Relaxed point defects in NaCuZrSe3 (Cmcm)

Each is one defect in a periodic cell, named by the atoms that it adds and removes. Nearby atoms may have rearranged, and its site needn't be the most stable one. Unless it was free, the lattice is the bulk crystal's, which may come from another functional.

One Se vacancy (Cu10Na10Se29Zr10, charge +2), loosely relaxed in r2SCAN:
59
Lattice="0 0 10.1641 -9.6059 -6.7839 0 9.6059 -6.7839 0" pbc="T T T"
Zr -5.896 -6.853 0.035
Zr 5.891 -6.851 0.041
Se 3.763 -8.553 0.572
Se -3.759 -8.549 0.568
Se -1.896 -1.871 0.597
Se 1.9 -1.874 0.6
Se 0.001 -12.506 2.523
Cu -7.693 -7.226 2.522
Cu -3.881 -7.216 2.529
Cu 3.883 -7.214 2.531
Cu 7.692 -7.228 2.522
Se -5.787 -5.726 2.527
Se -2.003 -5.67 2.492
Se 2.005 -5.669 2.495
Se 5.789 -5.725 2.528
Na 0.002 -3.369 2.589
Na -3.86 -3.314 2.57
Na 3.863 -3.313 2.569
Na -1.986 -10.236 2.807
Na 1.987 -10.241 2.818
Cu 0.001 -6.719 3.014
Se 0 -8.608 4.39
Se -3.857 -8.614 4.481
Se 3.862 -8.617 4.479
Se -1.915 -1.845 4.464
Se 1.92 -1.842 4.464
Zr -5.795 -6.812 5.091
Zr 5.798 -6.817 5.096
Zr 0.002 -0.038 5.05
Zr -1.961 -6.83 5.162
Zr 1.966 -6.827 5.162
Se -3.843 -4.994 5.643
Se 3.849 -4.991 5.646
Se -1.906 -11.776 5.675
Se 1.907 -11.776 5.678
Se -0.002 -5.016 5.667
Na -3.804 -10.192 7.432
Na 3.811 -10.193 7.429
Na 0.002 -10.277 7.47
Na -1.903 -3.424 7.493
Na 1.905 -3.425 7.495
Se -5.779 -7.88 7.619
Se 5.782 -7.877 7.619
Cu -7.701 -6.389 7.63
Cu -3.867 -6.362 7.585
Cu 0.002 -6.414 7.608
Cu 3.868 -6.365 7.584
Cu 7.706 -6.388 7.627
Se 0.002 -1.112 7.618
Se -1.948 -7.861 7.709
Se 1.949 -7.865 7.707
Se -3.981 -4.879 9.485
Se 3.986 -4.876 9.479
Se -1.898 -11.759 9.555
Se 1.9 -11.756 9.554
Se -0.005 -5.099 9.623
Zr -9.601 -6.782 10.125
Zr -2.201 -6.519 10.106
Zr 2.203 -6.521 10.104

One Cu vacancy (Cu9Na10Se30Zr10, charge -1), loosely relaxed in r2SCAN:
59
Lattice="0 0 10.1641 -9.6059 -6.7839 0 9.6059 -6.7839 0" pbc="T T T"
Zr -0.001 -13.563 0.001
Zr -5.759 -6.779 0.005
Zr -1.886 -6.812 0.025
Zr 1.888 -6.811 0.027
Se -3.86 -8.593 0.609
Se 0.003 -8.563 0.637
Se 3.865 -8.593 0.61
Se -1.912 -1.807 0.609
Se 1.916 -1.805 0.61
Se 0.002 -12.452 2.541
Na -1.886 -10.003 2.532
Na 1.892 -10.013 2.53
Cu -7.698 -7.178 2.541
Cu -3.844 -7.163 2.539
Cu 3.853 -7.162 2.541
Cu 7.703 -7.178 2.539
Se -5.784 -5.679 2.539
Se -1.912 -5.714 2.535
Se 1.916 -5.715 2.537
Se 5.789 -5.677 2.539
Na -3.796 -3.402 2.542
Na 3.799 -3.402 2.542
Na 0.006 -3.404 2.553
Se 0.004 -8.563 4.433
Se -3.859 -8.591 4.468
Se 3.863 -8.589 4.47
Se -1.909 -1.804 4.471
Se 1.914 -1.804 4.472
Zr -1.884 -6.804 5.015
Zr 1.887 -6.805 5.019
Zr 0.001 -13.56 5.078
Zr -5.76 -6.777 5.08
Zr 5.764 -6.776 5.073
Se -1.914 -11.753 5.694
Se 1.918 -11.754 5.692
Se -3.838 -4.981 5.682
Se 0.003 -4.977 5.692
Se 3.838 -4.982 5.681
Na -3.839 -10.243 7.623
Na 0.002 -10.157 7.633
Na 3.841 -10.242 7.626
Se -5.774 -7.885 7.62
Se -1.937 -7.877 7.617
Se 1.94 -7.876 7.616
Se 5.777 -7.885 7.62
Cu -7.693 -6.385 7.621
Cu -3.864 -6.385 7.623
Cu 0.002 -6.406 7.624
Cu 3.867 -6.385 7.622
Cu 7.697 -6.385 7.623
Na -1.92 -3.492 7.619
Na 1.922 -3.493 7.619
Se 0.001 -1.103 7.622
Se -0.001 -4.977 9.548
Se -1.917 -11.755 9.553
Se 1.918 -11.756 9.553
Se -3.837 -4.981 9.561
Se 3.84 -4.982 9.561
Zr 5.76 -6.779 10.163

One Zr vacancy (Cu10Na10Se30Zr9, charge -4), loosely relaxed in r2SCAN:
59
Lattice="0 0 10.1641 -9.6059 -6.7839 0 9.6059 -6.7839 0" pbc="T T T"
Zr 1.959 -6.776 0.012
Zr 5.918 -6.777 0.007
Se -3.777 -8.574 0.621
Se 0.007 -8.591 0.598
Se 3.783 -8.572 0.613
Se -2.08 -1.858 0.66
Se 2.095 -1.872 0.669
Na -1.863 -10.279 2.298
Na 1.872 -10.27 2.325
Na 0.002 -3.094 2.263
Na -3.878 -3.282 2.437
Cu -3.768 -7.156 2.547
Cu 0.002 -7.197 2.543
Cu 3.767 -7.159 2.543
Cu -7.642 -7.149 2.543
Cu 7.648 -7.145 2.542
Se -1.88 -5.654 2.547
Na 3.887 -3.278 2.453
Se 0.005 -12.495 2.626
Se -5.714 -5.664 2.552
Se 1.883 -5.652 2.55
Se 5.715 -5.665 2.553
Se -1.957 -1.811 4.45
Se -3.809 -8.587 4.457
Se -0.001 -8.6 4.464
Se 3.812 -8.591 4.453
Se 1.961 -1.808 4.457
Zr -5.79 -6.776 5.072
Zr -1.914 -6.778 5.069
Zr 1.913 -6.79 5.091
Zr 5.792 -6.791 5.087
Zr -0.001 0 5.08
Se -1.961 -11.758 5.703
Se 1.957 -11.755 5.71
Se -3.809 -4.976 5.708
Se 0.001 -4.969 5.696
Se 3.812 -4.982 5.701
Se -0.002 -1.071 7.534
Se -5.714 -7.902 7.61
Se -1.881 -7.915 7.61
Se 1.883 -7.914 7.612
Se 5.715 -7.903 7.606
Cu -7.646 -6.42 7.62
Cu -3.765 -6.409 7.619
Cu 0.002 -6.371 7.618
Cu 3.771 -6.411 7.612
Cu 7.644 -6.419 7.616
Na -3.886 -10.286 7.707
Na 3.881 -10.288 7.719
Na 1.865 -3.296 7.835
Na 0.003 -10.474 7.898
Na -1.867 -3.292 7.858
Se -2.093 -11.694 9.487
Se 2.085 -11.709 9.502
Se -3.785 -4.997 9.549
Se 3.776 -4.992 9.537
Se -0.003 -4.978 9.564
Zr -1.956 -6.792 10.148
Zr -5.918 -6.792 10.152

One Zr vacancy (Cu10Na10Se30Zr9, charge -3, atomic moments summing to 0.8 μB), relaxed in r2SCAN:
59
Lattice="0 0 10.1641 -9.6059 -6.7839 0 9.6059 -6.7839 0" pbc="T T T"
Zr 1.955 -6.775 0.006
Zr 5.91 -6.784 0.01
Se -3.783 -8.576 0.617
Se 0.006 -8.593 0.593
Se 3.79 -8.567 0.602
Se 2.092 -1.871 0.684
Se -2.061 -1.849 0.672
Na -1.882 -10.25 2.283
Na 1.887 -10.234 2.31
Na 0.012 -3.134 2.279
Na -3.88 -3.286 2.44
Cu -3.784 -7.157 2.543
Cu 0.001 -7.2 2.539
Cu 3.788 -7.162 2.537
Cu -7.681 -7.145 2.537
Cu 7.689 -7.139 2.54
Se -1.883 -5.662 2.546
Se 1.889 -5.667 2.548
Na 3.887 -3.292 2.473
Se 0.007 -12.476 2.613
Se -5.725 -5.671 2.556
Se 5.727 -5.671 2.552
Se -1.953 -1.808 4.444
Se -3.816 -8.586 4.46
Se -0.002 -8.604 4.464
Se 3.816 -8.59 4.454
Se 1.955 -1.803 4.455
Zr -5.772 -6.776 5.075
Zr -1.907 -6.778 5.073
Zr 1.908 -6.79 5.087
Zr 5.775 -6.791 5.085
Zr 0 0 5.08
Se -1.953 -11.764 5.706
Se 1.955 -11.76 5.716
Se -3.813 -4.977 5.707
Se 0.002 -4.964 5.695
Se 3.818 -4.982 5.699
Se -0.004 -1.091 7.547
Se -5.726 -7.897 7.609
Se -1.887 -7.901 7.613
Se 1.887 -7.905 7.614
Se 5.726 -7.895 7.604
Cu -7.686 -6.426 7.621
Cu -3.786 -6.406 7.623
Cu 0.002 -6.368 7.621
Cu 3.786 -6.409 7.617
Cu 7.683 -6.422 7.623
Na -3.884 -10.273 7.686
Na 3.884 -10.284 7.716
Na -0.007 -10.433 7.879
Na -1.887 -3.326 7.871
Na 1.88 -3.327 7.855
Se -2.09 -11.696 9.474
Se 2.064 -11.716 9.489
Se 3.784 -4.989 9.542
Se -3.789 -5.002 9.559
Se -0.004 -4.975 9.568
Zr -5.909 -6.783 10.149
Zr -1.953 -6.793 10.155

One interstitial Na atom (Cu10Na11Se30Zr10, charge +1), relaxed in r2SCAN:
61
Lattice="0 0 10.1641 -9.6059 -6.7839 0 9.6059 -6.7839 0" pbc="T T T"
Se -0.044 -8.573 0.599
Se 3.84 -8.637 0.6
Se -3.815 -8.489 0.553
Se -1.879 -1.788 0.599
Se 1.893 -1.707 0.553
Na 3.844 -3.554 1.151
Se -0.018 -12.409 2.508
Na -1.951 -10.069 2.509
Na 1.896 -10.099 2.512
Cu 3.84 -7.2 2.509
Cu -7.686 -7.112 2.507
Cu -3.844 -7.114 2.508
Cu 0.001 -7.132 2.51
Cu 7.68 -7.13 2.51
Se 1.961 -5.662 2.51
Se 5.72 -5.662 2.51
Se -5.764 -5.624 2.511
Se -1.907 -5.626 2.51
Na -3.816 -3.31 2.513
Na 0.021 -3.286 2.502
Na 3.836 -3.583 3.853
Se -0.044 -8.576 4.419
Se 3.841 -8.639 4.42
Se -1.876 -1.789 4.419
Se -3.822 -8.501 4.459
Se 1.897 -1.715 4.457
Zr -0.019 -13.482 5.048
Zr 1.899 -6.88 5.07
Zr 5.782 -6.88 5.069
Zr -5.765 -6.678 5.075
Zr -1.903 -6.705 5.055
Se -1.989 -11.747 5.656
Se 1.903 -11.688 5.655
Se 0.065 -4.964 5.655
Se -3.823 -4.906 5.653
Se 3.841 -5.183 5.888
Na -0.073 -10.288 7.586
Na -3.82 -10.173 7.569
Na 3.844 -10.242 7.585
Se 1.801 -8.025 7.594
Se 5.884 -8.026 7.594
Se -5.765 -7.807 7.591
Se -1.929 -7.815 7.592
Cu 3.843 -6.822 7.595
Cu 0.025 -6.365 7.592
Cu 7.658 -6.365 7.591
Cu -7.688 -6.316 7.59
Cu -3.84 -6.316 7.589
Na -1.846 -3.509 7.59
Na 1.895 -3.391 7.582
Se 0.005 -1.029 7.59
Se 3.839 -5.183 9.305
Se -1.99 -11.742 9.523
Se 1.902 -11.687 9.526
Se 0.064 -4.959 9.525
Se -3.824 -4.905 9.527
Zr -0.023 -13.479 10.108
Zr 1.9 -6.869 10.139
Zr 5.783 -6.869 10.138
Zr -5.765 -6.672 10.139
Zr -1.898 -6.695 10.117

One interstitial Zr atom (Cu10Na10Se30Zr11, charge +4), loosely relaxed in r2SCAN:
61
Lattice="0 0 10.1641 -9.6059 -6.7839 0 9.6059 -6.7839 0" pbc="T T T"
Se 3.837 -8.57 0.597
Se 1.962 -1.969 0.615
Se -3.901 -8.75 0.651
Se -0.019 -8.59 0.671
Se -1.912 -1.819 0.672
Zr 3.844 -3.857 1.107
Cu 3.841 -7.013 2.421
Se 5.695 -5.455 2.402
Se 1.994 -5.447 2.405
Se 0.048 -12.506 2.507
Cu -7.663 -7.283 2.533
Cu 0.032 -7.074 2.516
Cu 7.656 -7.082 2.511
Se -5.769 -5.777 2.524
Se -1.967 -5.719 2.507
Na 1.957 -10.174 2.598
Cu -3.865 -7.269 2.563
Na -3.885 -3.405 2.602
Na -1.842 -10.098 2.688
Na -0.066 -3.315 2.686
Na 3.843 -3.452 4.044
Se 3.838 -8.514 4.324
Se 0.02 -8.542 4.408
Se -1.94 -1.764 4.404
Se -3.773 -8.538 4.574
Se 1.855 -1.748 4.561
Zr -0.019 -13.497 5.047
Zr -1.91 -6.703 5.033
Zr -5.764 -6.704 5.096
Zr 1.89 -6.884 5.188
Zr 5.789 -6.889 5.184
Se -1.991 -11.753 5.651
Se 1.905 -11.726 5.716
Se 0.062 -4.967 5.657
Se -3.831 -4.937 5.71
Se 3.842 -5.196 5.916
Na 1.845 -3.324 7.435
Na -3.762 -10.119 7.457
Cu 3.842 -6.929 7.548
Na -0.055 -10.355 7.58
Na 3.842 -10.345 7.644
Se 1.782 -8.034 7.612
Se 5.896 -8.039 7.609
Se -5.76 -7.875 7.624
Se -1.902 -7.874 7.633
Cu -3.825 -6.385 7.646
Cu -0.001 -6.366 7.597
Cu 7.683 -6.373 7.588
Na -1.878 -3.57 7.579
Se -0.02 -1.086 7.635
Cu -7.692 -6.389 7.651
Se 3.833 -5.117 9.175
Se -1.933 -11.789 9.53
Se -0.008 -5.001 9.536
Se 1.921 -11.797 9.603
Se -3.854 -5.013 9.601
Zr -0.039 -13.523 10.081
Zr 1.819 -6.93 10.136
Zr 5.864 -6.934 10.133
Zr -5.768 -6.794 10.123
Zr -1.898 -6.747 10.065

One interstitial Zr atom (Cu10Na10Se30Zr11, charge +3, atomic moments summing to 0.7 μB), loosely relaxed in r2SCAN:
61
Lattice="0 0 10.1641 -9.6059 -6.7839 0 9.6059 -6.7839 0" pbc="T T T"
Zr 5.767 -6.782 0.029
Se -3.887 -8.723 0.642
Se 3.829 -8.566 0.618
Se 1.951 -1.951 0.596
Se -1.941 -1.801 0.595
Se -0.018 -8.587 0.661
Zr 3.864 -3.838 1.142
Se 1.975 -5.454 2.416
Se 0.041 -12.512 2.507
Cu -7.655 -7.282 2.523
Cu 0.025 -7.076 2.509
Cu 7.671 -7.125 2.48
Cu 3.819 -7.029 2.454
Se -5.766 -5.763 2.523
Se -1.966 -5.708 2.509
Se 5.707 -5.497 2.482
Na -3.865 -3.361 2.546
Na 1.945 -10.173 2.561
Cu -3.864 -7.254 2.565
Na -0.075 -3.285 2.61
Na -1.859 -10.111 2.661
Na 3.873 -3.5 4.048
Se 3.836 -8.541 4.339
Se 0.018 -8.545 4.403
Se -1.924 -1.777 4.399
Se 1.875 -1.762 4.544
Se -3.769 -8.536 4.565
Zr -1.901 -6.707 5.038
Zr -0.012 -13.514 5.065
Zr -5.759 -6.71 5.09
Zr 1.906 -6.892 5.203
Zr 5.802 -6.909 5.194
Se -1.974 -11.762 5.648
Se 1.914 -11.727 5.697
Se 0.069 -4.974 5.658
Se -3.828 -4.943 5.705
Se 3.849 -5.218 5.937
Na -3.763 -10.137 7.471
Na 1.839 -3.339 7.476
Na -0.038 -10.365 7.589
Na 3.853 -10.329 7.642
Se 5.92 -8.05 7.626
Se 1.785 -8.041 7.618
Se -5.759 -7.879 7.618
Se -1.899 -7.878 7.634
Cu 3.864 -6.956 7.571
Cu -7.68 -6.384 7.632
Cu -3.826 -6.392 7.638
Cu -0.005 -6.37 7.597
Cu 7.687 -6.371 7.587
Na -1.879 -3.558 7.596
Se -0.013 -1.076 7.62
Se 3.78 -5.116 9.165
Se -1.933 -11.754 9.52
Se -0.014 -4.998 9.536
Se 1.913 -11.802 9.592
Se -3.856 -5.021 9.593
Zr -5.797 -6.787 10.12
Zr 9.516 -6.756 10.114
Zr -1.886 -6.74 10.07
Zr 1.846 -6.913 10.155

Se in place of one Na atom (Cu10Na9Se31Zr10, charge +1), loosely relaxed in r2SCAN:
60
Lattice="0 0 10.1641 -9.6059 -6.7839 0 9.6059 -6.7839 0" pbc="T T T"
Zr -5.771 -6.745 0.013
Zr 0.004 -0.002 0.004
Se -3.809 -8.558 0.628
Se 0.001 -8.595 0.584
Se 3.806 -8.557 0.607
Se -1.946 -1.754 0.598
Se 1.947 -1.763 0.606
Se 0 -12.437 2.533
Na 1.897 -10.078 2.525
Cu -4.115 -7.254 2.547
Cu 0.001 -7.257 2.537
Cu 4.107 -7.248 2.524
Cu -7.675 -7.135 2.534
Cu 7.671 -7.131 2.535
Se -5.762 -5.604 2.544
Se -1.861 -5.599 2.547
Se 1.862 -5.6 2.527
Se 5.761 -5.603 2.526
Se -0.001 -4.032 2.537
Na -3.8 -3.269 2.511
Na -1.9 -10.078 2.553
Na 3.798 -3.27 2.563
Se 3.809 -8.557 4.443
Se -3.803 -8.553 4.466
Se -0.002 -8.591 4.491
Se -1.947 -1.76 4.462
Se 1.948 -1.751 4.475
Zr -5.78 -6.754 5.126
Zr 9.602 -6.784 5.056
Zr 5.769 -6.742 5.055
Zr -1.91 -6.795 5.205
Zr 1.903 -6.802 5.194
Se -1.931 -11.739 5.689
Se 1.929 -11.734 5.694
Se -3.807 -4.965 5.699
Se 0.001 -5.006 5.735
Se 3.805 -4.967 5.681
Na -0.001 -10.359 7.617
Na -3.889 -10.312 7.593
Na 3.888 -10.312 7.637
Se -5.742 -7.87 7.628
Se -1.927 -7.941 7.623
Se 1.926 -7.941 7.614
Se 5.742 -7.871 7.603
Cu -7.66 -6.376 7.616
Cu -3.806 -6.38 7.627
Cu 0 -6.442 7.62
Cu 3.807 -6.382 7.61
Cu 7.661 -6.378 7.617
Na -1.931 -3.391 7.634
Na 1.932 -3.391 7.612
Se 0 -1.072 7.616
Se -1.932 -11.733 9.537
Se 1.929 -11.739 9.546
Se -0.004 -5.005 9.503
Se 3.806 -4.966 9.536
Se -3.805 -4.967 9.557
Zr -1.903 -6.805 10.043
Zr 1.909 -6.797 10.034
Zr 5.78 -6.756 10.107

Se in place of one Na atom (Cu10Na9Se31Zr10, charge -1), loosely relaxed in r2SCAN:
60
Lattice="0 0 10.1641 -9.6059 -6.7839 0 9.6059 -6.7839 0" pbc="T T T"
Zr -5.721 -6.784 0.011
Zr 1.959 -6.784 0.036
Zr -1.844 -6.422 0.186
Se -3.785 -8.521 0.535
Se 0.02 -8.542 0.526
Se -1.877 -1.628 0.517
Se 3.926 -8.559 0.606
Se 1.929 -1.739 0.582
Se -1.593 -4.109 1.872
Se 0.013 -12.391 2.527
Na 1.939 -10.077 2.462
Na -1.922 -10.025 2.491
Cu -4.125 -7.349 2.545
Cu -7.717 -7.151 2.528
Cu 3.843 -7.15 2.545
Cu 7.69 -7.115 2.523
Se 5.764 -5.616 2.533
Na 3.719 -3.314 2.469
Cu 0.288 -7.406 2.573
Se -5.766 -5.662 2.55
Se 1.913 -5.695 2.554
Se -1.903 -6.282 2.786
Na -4.043 -3.232 2.761
Se -3.857 -8.654 4.531
Se 3.876 -8.551 4.502
Se 1.913 -1.781 4.452
Se -1.919 -1.707 4.469
Se 0.07 -8.687 4.578
Zr 0.014 -13.531 5.044
Zr -5.775 -6.819 5.094
Zr 1.938 -6.794 5.097
Zr 5.802 -6.703 5.057
Zr -1.886 -6.929 5.426
Se -1.894 -11.694 5.68
Se 1.969 -11.734 5.673
Se -3.775 -5.024 5.675
Se -0.034 -5.022 5.659
Se 3.829 -4.94 5.69
Na 3.89 -10.227 7.543
Na 1.957 -3.424 7.534
Na -3.846 -10.236 7.618
Na 0.067 -10.221 7.595
Se -5.779 -7.887 7.619
Se 2.019 -7.913 7.626
Se 5.807 -7.821 7.611
Cu -3.863 -6.414 7.616
Cu 0.104 -6.449 7.562
Cu -7.669 -6.339 7.613
Cu 3.88 -6.345 7.626
Cu 7.71 -6.319 7.609
Na -1.889 -3.413 7.592
Se 0.019 -1.038 7.602
Se -1.896 -7.888 7.818
Se 0.18 -4.953 9.39
Se -1.888 -11.673 9.528
Se 1.979 -11.686 9.527
Se -3.879 -4.923 9.47
Se 3.866 -4.918 9.55
Zr 0.07 -13.47 10.135
Zr 5.794 -6.694 10.124

Se in place of one Na atom (Cu10Na9Se31Zr10, charge -3), loosely relaxed in r2SCAN:
60
Lattice="0 0 10.1641 -9.6059 -6.7839 0 9.6059 -6.7839 0" pbc="T T T"
Zr 1.943 -6.858 0.034
Zr -5.811 -6.781 0.022
Zr -1.943 -6.849 0.05
Zr 5.797 -6.787 0.008
Se -3.946 -8.651 0.57
Se -0.004 -8.685 0.573
Se 3.944 -8.659 0.582
Se -1.839 -1.652 0.593
Se 1.836 -1.65 0.588
Se -0.001 -12.303 2.534
Na -2.006 -10.073 2.538
Na 2.002 -10.069 2.542
Cu -0.009 -7.352 2.537
Cu -3.831 -7.291 2.533
Cu 3.819 -7.294 2.539
Cu -7.677 -7.033 2.532
Cu 7.673 -7.037 2.537
Se -1.892 -5.807 2.542
Se 1.882 -5.807 2.533
Se -5.684 -5.644 2.535
Se 5.681 -5.65 2.533
Se 0.008 -3.552 2.534
Na -3.486 -3.3 2.541
Na 3.484 -3.302 2.53
Se -3.94 -8.659 4.491
Se 0.003 -8.682 4.502
Se 3.951 -8.649 4.502
Se -1.833 -1.652 4.48
Se 1.844 -1.649 4.476
Zr -1.947 -6.854 5.038
Zr 1.943 -6.85 5.02
Zr 5.815 -6.783 5.048
Zr 0.01 -13.408 5.096
Zr -5.794 -6.783 5.057
Se -1.969 -11.654 5.71
Se 1.986 -11.657 5.707
Se -0.001 -5.066 5.651
Se -3.797 -4.993 5.695
Se 3.809 -5.001 5.695
Na -3.9 -10.233 7.61
Na -0.002 -10.212 7.613
Na 3.899 -10.231 7.626
Se -1.95 -7.95 7.617
Se 1.946 -7.951 7.619
Se -5.819 -7.873 7.617
Se 5.819 -7.875 7.617
Cu -0.003 -6.46 7.62
Cu -3.843 -6.433 7.614
Cu 3.84 -6.437 7.622
Cu -7.683 -6.31 7.618
Cu 7.681 -6.31 7.618
Na -1.882 -3.56 7.639
Na 1.884 -3.563 7.603
Se 0 -1.005 7.618
Se -1.986 -11.657 9.528
Se 1.968 -11.653 9.525
Se -3.809 -4.998 9.541
Se 3.797 -4.996 9.541
Se 0.002 -5.065 9.59
Zr -0.009 -13.411 10.131

Se in place of one Na atom (Cu10Na9Se31Zr10, charge -2, atomic moments summing to 0.6 μB), loosely relaxed in r2SCAN:
60
Lattice="0 0 10.1641 -9.6059 -6.7839 0 9.6059 -6.7839 0" pbc="T T T"
Zr -1.932 -6.855 0.036
Zr -5.778 -6.759 0.023
Se -0.006 -8.692 0.562
Se -3.92 -8.644 0.561
Se 3.903 -8.627 0.587
Se -1.86 -1.672 0.581
Se 1.86 -1.66 0.564
Se 0 -12.347 2.536
Na -1.998 -10.086 2.542
Na 1.993 -10.088 2.539
Cu -0.007 -7.376 2.537
Cu -3.857 -7.298 2.528
Cu 3.853 -7.27 2.545
Cu -7.673 -7.07 2.534
Cu 7.672 -7.071 2.538
Se -1.906 -5.854 2.54
Se 1.879 -5.831 2.532
Se -5.687 -5.642 2.539
Se 5.693 -5.639 2.532
Se 0.095 -3.565 2.533
Na -3.473 -3.326 2.526
Na 3.479 -3.304 2.531
Se 0.002 -8.69 4.512
Se -3.917 -8.644 4.498
Se 3.909 -8.629 4.498
Se -1.856 -1.676 4.491
Se 1.865 -1.658 4.505
Zr 5.78 -6.759 5.045
Zr 0.015 -13.421 5.095
Zr -1.927 -6.859 5.067
Zr -5.77 -6.76 5.078
Zr 1.912 -6.846 5.051
Se -1.967 -11.668 5.705
Se 1.974 -11.655 5.706
Se -0.006 -5.061 5.68
Se -3.779 -4.976 5.693
Se 3.786 -4.984 5.692
Na -3.905 -10.234 7.611
Na -0.009 -10.23 7.617
Na 3.906 -10.238 7.626
Se -1.951 -7.956 7.62
Se 1.94 -7.953 7.616
Se 5.789 -7.854 7.615
Se -5.794 -7.848 7.62
Cu -0.005 -6.469 7.621
Cu -3.824 -6.411 7.615
Cu 3.82 -6.413 7.621
Cu -7.678 -6.309 7.618
Cu 7.675 -6.318 7.619
Na -1.885 -3.511 7.639
Na 1.884 -3.512 7.602
Se 0.001 -1.006 7.617
Se -1.976 -11.668 9.533
Se 1.964 -11.655 9.529
Se -3.788 -4.979 9.543
Se 3.777 -4.983 9.544
Se -0.007 -5.06 9.561
Zr 0.009 -13.421 10.137
Zr 1.904 -6.855 10.151
Zr 5.772 -6.765 10.151

Se in place of one Cu atom (Cu9Na10Se31Zr10, charge +1), relaxed in r2SCAN:
60
Lattice="0 0 10.1641 -9.6059 -6.7839 0 9.6059 -6.7839 0" pbc="T T T"
Zr -5.803 -6.805 0.003
Zr 5.813 -6.814 0.01
Zr -2.016 -6.649 0.052
Se -0.143 -8.678 0.243
Se -3.843 -8.567 0.596
Se 3.82 -8.559 0.6
Se -1.929 -1.827 0.611
Se 1.904 -1.824 0.604
Se -0.007 -12.476 2.536
Na 2.1 -10.305 2.512
Se 0.505 -7.929 2.494
Cu -7.698 -7.193 2.535
Cu -3.789 -7.185 2.545
Cu 7.684 -7.195 2.539
Cu 3.932 -7.138 2.535
Se -5.761 -5.737 2.54
Se 1.992 -5.65 2.541
Se 5.806 -5.658 2.536
Se -2.005 -5.592 2.55
Na -0.014 -3.377 2.539
Na -3.853 -3.323 2.534
Na 3.879 -3.235 2.542
Na -1.98 -10.128 2.557
Se -3.857 -8.558 4.497
Se 3.809 -8.556 4.47
Se -1.933 -1.826 4.467
Se 1.898 -1.819 4.471
Se -0.138 -8.642 4.765
Zr -5.81 -6.801 5.077
Zr 5.808 -6.814 5.064
Zr 9.599 -6.782 5.078
Zr -2.033 -6.637 5.108
Zr 2.007 -6.697 5.174
Se -1.937 -11.76 5.686
Se 1.886 -11.758 5.688
Se -3.935 -4.908 5.71
Se 0.003 -4.944 5.669
Se 3.862 -4.941 5.692
Na -0.027 -10.328 7.612
Na -3.804 -10.177 7.619
Na 3.812 -10.232 7.642
Se -5.77 -7.873 7.624
Se 1.937 -7.861 7.613
Se 5.755 -7.868 7.618
Se -1.926 -7.806 7.612
Cu -7.692 -6.391 7.622
Cu -3.845 -6.35 7.619
Cu 3.828 -6.352 7.62
Cu 7.68 -6.387 7.618
Cu 0.027 -6.329 7.62
Na -1.922 -3.433 7.633
Na 1.9 -3.419 7.622
Se -0.009 -1.099 7.618
Se -3.912 -4.929 9.544
Se 3.866 -4.942 9.548
Se -1.932 -11.764 9.552
Se 1.893 -11.764 9.559
Se 0.006 -4.96 9.585
Zr 2.013 -6.702 10.053
Zr -0.004 -0.005 10.156

Se in place of one Zr atom (Cu10Na10Se31Zr9, charge -2, atomic moments summing to 1.4 μB), relaxed in r2SCAN:
60
Lattice="0 0 10.1641 -9.6059 -6.7839 0 9.6059 -6.7839 0" pbc="T T T"
Zr 1.899 -6.782 0.001
Se -3.808 -8.635 0.623
Se 0.002 -8.61 0.625
Se 3.811 -8.63 0.622
Se -1.922 -1.707 0.61
Se 1.926 -1.712 0.608
Na 0 -3.21 2.424
Na -1.909 -10.172 2.458
Na 1.909 -10.169 2.457
Cu -3.788 -7.185 2.527
Cu 0 -7.181 2.545
Cu 3.787 -7.183 2.528
Se -5.691 -5.663 2.545
Se -1.898 -5.665 2.542
Se 1.898 -5.662 2.543
Se 5.691 -5.66 2.547
Na -3.842 -3.275 2.527
Na 3.844 -3.273 2.526
Cu -7.593 -7.135 2.61
Cu 7.594 -7.128 2.612
Se 0.002 -12.419 2.711
Se -3.817 -8.593 4.462
Se 0.003 -8.594 4.47
Se 3.819 -8.592 4.458
Se -1.961 -1.823 4.469
Se 1.962 -1.825 4.469
Zr -5.772 -6.784 5.075
Zr -1.916 -6.783 5.078
Zr 1.916 -6.784 5.083
Zr 5.773 -6.781 5.081
Zr 9.605 -6.783 5.08
Se -1.961 -11.741 5.693
Se 1.962 -11.744 5.694
Se -3.818 -4.976 5.703
Se -0.002 -4.974 5.692
Se 3.818 -4.975 5.701
Se 0.001 -1.148 7.449
Na -3.842 -10.294 7.635
Na 3.844 -10.293 7.638
Se -5.689 -7.908 7.614
Se -1.895 -7.907 7.619
Se 1.9 -7.903 7.62
Se 5.693 -7.904 7.615
Cu -7.588 -6.437 7.552
Cu -3.784 -6.385 7.635
Cu 0.002 -6.388 7.617
Cu 3.79 -6.382 7.636
Cu 7.596 -6.433 7.551
Na 0.002 -10.358 7.74
Na -1.907 -3.397 7.709
Na 1.91 -3.396 7.706
Se -0.001 -4.959 9.538
Se -3.808 -4.939 9.54
Se 3.809 -4.932 9.54
Se -1.925 -11.855 9.553
Se 1.925 -11.861 9.552
Zr -5.69 -6.787 10.156
Zr -1.897 -6.788 10.16
Zr 5.691 -6.782 10.161
Se 0 0 10.162
